Relaxed structures: Cmcm HfSi2(010) on P2/c Lu2WO6(101)

6 cells of HfSi2(010) on 1 of Lu2WO6(101), with [101] along [010]; the film is strained by +1.1% and −3.7% in the plane and +1.4% along its normal. The learned potential PET-MAD placed the film on the substrate, for up to three pairs of terminations. DFT then relaxed up to 6 Å on each side of the interface, with the rest of the substrate held and the rest of the film rigid, and the same atoms of each slab alone.

The interface (24 Hf, 28 Lu, 84 O, 48 Si and 14 W atoms), relaxed in r2SCAN+rVV10:
198
Lattice="5.2086 0 0 0 14.8851 0 0 0 46.08" pbc="T T F"
O 2.991 2.24 6.544
O 0.14 6.966 6.75
O 2.94 9.695 6.823
O 2.598 14.404 6.802
O 0.239 1.156 6.852
O 4.887 11.633 6.913
W 3.765 0.77 7.401
Lu 1.447 8.275 7.668
Lu 4.197 5.746 7.839
Lu 1.006 13.185 7.908
Lu 1.475 2.615 7.972
W 3.898 10.627 8.01
O 0.337 4.303 8.563
O 4.512 14.278 8.566
O 2.472 6.706 8.72
O 5.159 9.408 8.655
O 2.625 11.857 8.674
O 3.242 1.659 8.953
O 2.792 4.307 9.371
O 2.664 9.352 9.397
O 5.147 11.844 9.493
O 5.133 6.579 9.575
O 0.645 1.72 9.74
O 1.838 14.3 9.652
W 1.397 5.453 9.979
Lu 3.677 13.162 10.283
Lu 1.234 10.488 10.502
Lu 4.192 2.97 10.556
Lu 3.613 7.866 10.582
W 1.286 0.524 11.01
O 0.748 4.263 11.197
O 1.938 6.59 11.301
O 5.044 9.162 11.537
O 5.064 14.34 11.49
O 2.678 1.754 11.608
O 2.817 11.589 11.609
O 2.411 14.234 12.119
O 0.185 1.783 12.225
O 2.504 9.187 12.201
O 3.386 4.293 12.307
O 0.165 11.478 12.309
O 4.481 6.648 12.409
W 3.932 10.377 12.775
Lu 1.641 3.17 13.059
Lu 3.966 0.46 13.226
Lu 0.957 7.903 13.226
Lu 1.641 12.636 13.392
W 3.932 5.429 13.676
O 4.481 9.158 14.042
O 0.165 4.328 14.143
O 3.386 11.513 14.144
O 0.185 14.023 14.226
O 2.411 1.572 14.332
O 2.504 6.619 14.25
O 2.797 4.208 14.806
O 5.023 6.642 14.912
O 2.705 14.046 14.888
O 5.043 1.452 14.995
O 1.823 9.152 14.994
O 0.727 11.507 15.096
W 1.277 0.351 15.462
Lu 3.568 8.029 15.746
Lu 1.242 5.32 15.912
Lu 4.252 12.762 15.912
Lu 3.568 2.61 16.079
W 1.277 10.288 16.363
O 0.727 14.017 16.729
O 1.823 1.487 16.831
O 5.043 9.187 16.83
O 5.023 3.997 16.913
O 2.705 11.478 16.937
O 2.797 6.431 17.019
O 2.411 9.067 17.493
O 2.504 4.02 17.574
O 0.185 11.502 17.599
O 0.165 6.311 17.682
O 3.386 14.012 17.681
O 4.481 1.481 17.782
W 3.932 5.21 18.149
Lu 1.641 12.889 18.433
Lu 0.957 2.737 18.599
Lu 3.966 10.179 18.599
Lu 1.641 7.469 18.766
W 3.932 0.263 19.05
O 4.481 3.992 19.416
O 3.386 6.346 19.517
O 0.165 14.047 19.516
O 2.521 1.452 19.635
O 0.185 8.856 19.6
O 2.433 11.302 19.685
O 2.706 8.884 20.249
O 2.783 13.937 20.209
O 5.046 1.486 20.281
O 5.054 11.184 20.344
O 1.874 3.949 20.405
O 0.722 6.336 20.462
W 1.29 10.088 20.807
Lu 3.606 2.817 21.181
Lu 1.215 0.173 21.289
Lu 4.256 7.648 21.308
Lu 3.602 12.35 21.435
W 1.314 5.136 21.695
O 0.732 8.915 22.116
O 1.843 11.249 22.143
O 5.096 4.03 22.2
O 2.746 6.279 22.25
O 5.054 13.717 22.323
O 2.688 1.286 22.421
O 2.453 3.914 22.983
O 0.243 6.362 22.965
O 0.009 1.27 23.068
O 3.434 8.707 23.096
O 4.495 11.262 23.142
O 2.57 13.654 23.1
W 3.893 0.038 23.581
Lu 1.638 7.756 23.768
Lu 3.996 5.129 23.872
Lu 0.935 12.378 23.858
Lu 1.479 2.385 24.057
W 4.04 10.013 24.427
O 2.316 10.656 24.782
O 5.207 3.715 24.946
O 4.878 14.047 24.937
O 2.946 0.953 24.994
O 2.636 6.322 25.031
O 5.183 8.474 24.965
Si 5.195 11.161 26.305
Hf 0.031 3.687 26.93
Hf 2.586 11.096 26.881
Hf 2.659 1.178 27.027
Hf 2.579 6.213 26.99
Hf 0.005 8.685 27.017
Hf 5.168 13.613 26.982
Si 0.06 1.214 27.633
Si 2.621 3.686 27.577
Si 5.19 6.168 27.669
Si 2.591 13.559 27.713
Si 2.589 8.688 27.774
Si 4.043 10.016 29.058
Si 1.175 12.274 29.069
Si 1.328 2.444 29.235
Si 3.923 14.863 29.217
Si 3.899 4.934 29.25
Si 1.273 7.407 29.288
Hf 1.309 14.816 30.044
Hf 3.92 2.453 30.065
Hf 1.293 4.925 30.066
Hf 3.891 7.448 30.054
Hf 1.381 9.888 30.081
Hf 3.839 12.394 30.079
Si 0.003 1.213 32.182
Si 2.607 1.213 32.182
Si 0.002 3.694 32.182
Si 2.608 3.694 32.182
Si 0.003 6.174 32.182
Si 2.607 6.175 32.182
Si 0.002 8.656 32.182
Si 2.608 8.655 32.182
Si 0.003 11.136 32.182
Si 2.607 11.137 32.182
Si 0.002 13.618 32.182
Si 2.608 13.617 32.182
Hf 1.302 2.455 34.298
Hf 3.907 4.936 34.298
Hf 1.302 7.417 34.298
Hf 3.907 9.898 34.298
Hf 1.302 12.379 34.298
Hf 3.907 14.86 34.298
Si 3.908 2.456 35.094
Si 1.303 4.937 35.094
Si 3.908 7.417 35.094
Si 1.303 9.898 35.094
Si 3.908 12.379 35.094
Si 1.303 14.86 35.094
Si 2.609 1.212 36.656
Si 0.004 3.693 36.656
Si 2.609 6.174 36.656
Si 0.004 8.655 36.656
Si 2.609 11.135 36.656
Si 0.004 13.616 36.656
Hf 0.003 1.212 37.369
Hf 2.607 3.693 37.369
Hf 0.003 6.174 37.369
Hf 2.607 8.655 37.369
Hf 0.003 11.136 37.369
Hf 2.607 13.616 37.369
Si 1.312 2.452 39.537
Si 3.905 2.454 39.53
Si 1.301 4.935 39.53
Si 3.916 4.933 39.537
Si 1.312 7.414 39.537
Si 3.905 7.416 39.53
Si 1.301 9.897 39.53
Si 3.916 9.895 39.537
Si 1.312 12.376 39.537
Si 3.905 12.378 39.53
Si 1.301 14.858 39.53
Si 3.916 14.857 39.537

The strained slab of Cmcm HfSi2(010) alone (24 Hf and 48 Si atoms), relaxed in r2SCAN+rVV10:
72
Lattice="5.2086 0 0 0 14.8851 0 0 0 26.88" pbc="T T F"
Si 5.195 1.209 6.82
Si 5.198 6.169 6.815
Si 5.196 11.131 6.819
Hf 2.592 1.211 7.605
Hf 2.594 6.172 7.603
Hf 2.592 11.134 7.605
Hf 5.2 3.69 7.674
Hf 5.201 8.649 7.674
Hf 5.2 13.612 7.674
Si 2.596 3.692 8.415
Si 2.597 8.653 8.415
Si 2.596 13.615 8.415
Si 4.027 0.112 9.666
Si 1.167 2.311 9.669
Si 4.026 5.074 9.666
Si 1.169 7.272 9.669
Si 4.027 10.036 9.665
Si 1.167 12.234 9.668
Hf 3.835 2.524 10.659
Hf 1.359 4.86 10.659
Hf 3.836 7.486 10.659
Hf 1.359 9.822 10.659
Hf 3.835 12.448 10.659
Hf 1.359 14.783 10.659
Si 2.598 1.212 12.772
Si 5.203 1.212 12.772
Si 2.599 3.692 12.772
Si 5.202 3.693 12.772
Si 2.598 6.174 12.772
Si 5.203 6.173 12.772
Si 2.599 8.654 12.772
Si 5.202 8.655 12.772
Si 2.598 11.136 12.772
Si 5.203 11.135 12.772
Si 2.599 13.616 12.772
Si 5.202 13.616 12.772
Hf 1.293 2.454 14.888
Hf 3.898 4.935 14.888
Hf 1.293 7.416 14.888
Hf 3.898 9.897 14.888
Hf 1.293 12.377 14.888
Hf 3.898 14.858 14.888
Si 3.898 2.455 15.684
Si 1.294 4.936 15.684
Si 3.898 7.416 15.684
Si 1.294 9.897 15.684
Si 3.898 12.378 15.684
Si 1.294 14.859 15.684
Si 2.599 1.211 17.246
Si 5.204 3.692 17.246
Si 2.599 6.173 17.246
Si 5.204 8.654 17.246
Si 2.599 11.134 17.246
Si 5.204 13.615 17.246
Hf 5.202 1.211 17.959
Hf 2.598 3.692 17.959
Hf 5.202 6.173 17.959
Hf 2.598 8.654 17.959
Hf 5.202 11.134 17.959
Hf 2.598 13.615 17.959
Si 1.303 2.451 20.127
Si 3.896 2.453 20.12
Si 1.292 4.934 20.12
Si 3.907 4.932 20.127
Si 1.303 7.413 20.127
Si 3.896 7.415 20.12
Si 1.292 9.896 20.12
Si 3.907 9.894 20.127
Si 1.303 12.375 20.127
Si 3.896 12.376 20.12
Si 1.292 14.857 20.12
Si 3.907 14.856 20.127

The strained slab of Cmcm HfSi2(010) alone (24 Hf and 48 Si atoms), relaxed in r2SCAN+rVV10:
72
Lattice="5.2086 0 0 0 14.8851 0 0 0 26.88" pbc="T T F"
Si 2.583 1.451 6.926
Si 5.188 3.932 6.926
Si 2.584 6.413 6.928
Si 5.188 8.893 6.925
Si 2.584 11.375 6.926
Si 5.188 13.855 6.929
Hf 5.188 1.451 7.634
Hf 2.584 3.931 7.634
Hf 5.188 6.413 7.634
Hf 2.584 8.894 7.634
Hf 5.188 11.374 7.634
Hf 2.584 13.855 7.634
Si 1.282 0.21 9.74
Si 3.886 0.21 9.745
Si 1.282 2.691 9.744
Si 3.886 2.691 9.74
Si 1.282 5.172 9.74
Si 3.886 5.172 9.744
Si 1.282 7.653 9.744
Si 3.886 7.653 9.74
Si 1.282 10.134 9.74
Si 3.886 10.133 9.745
Si 1.282 12.614 9.745
Si 3.886 12.614 9.74
Hf 2.584 1.45 11.869
Hf 5.189 3.931 11.869
Hf 2.584 6.412 11.869
Hf 5.189 8.893 11.869
Hf 2.584 11.374 11.869
Hf 5.189 13.854 11.869
Si 5.19 1.451 12.665
Si 2.585 3.932 12.665
Si 5.19 6.412 12.665
Si 2.585 8.893 12.665
Si 5.19 11.374 12.665
Si 2.585 13.855 12.665
Si 3.89 0.208 14.216
Si 1.286 2.689 14.216
Si 3.89 5.17 14.216
Si 1.286 7.651 14.216
Si 3.89 10.131 14.216
Si 1.286 12.612 14.216
Hf 1.285 0.208 15.013
Hf 3.889 2.689 15.013
Hf 1.285 5.17 15.013
Hf 3.889 7.651 15.013
Hf 1.285 10.132 15.013
Hf 3.889 12.613 15.013
Si 2.588 1.452 17.132
Si 5.19 1.451 17.13
Si 2.586 3.932 17.13
Si 5.192 3.932 17.132
Si 2.588 6.413 17.132
Si 5.19 6.413 17.13
Si 2.586 8.894 17.13
Si 5.192 8.894 17.132
Si 2.588 11.375 17.132
Si 5.19 11.374 17.13
Si 2.586 13.855 17.13
Si 5.192 13.856 17.132
Hf 3.888 0.21 19.215
Hf 1.284 2.691 19.215
Hf 3.888 5.171 19.215
Hf 1.284 7.652 19.215
Hf 3.888 10.133 19.215
Hf 1.284 12.614 19.215
Si 1.285 0.21 19.95
Si 3.889 2.69 19.95
Si 1.285 5.171 19.95
Si 3.889 7.652 19.95
Si 1.285 10.133 19.95
Si 3.889 12.614 19.95
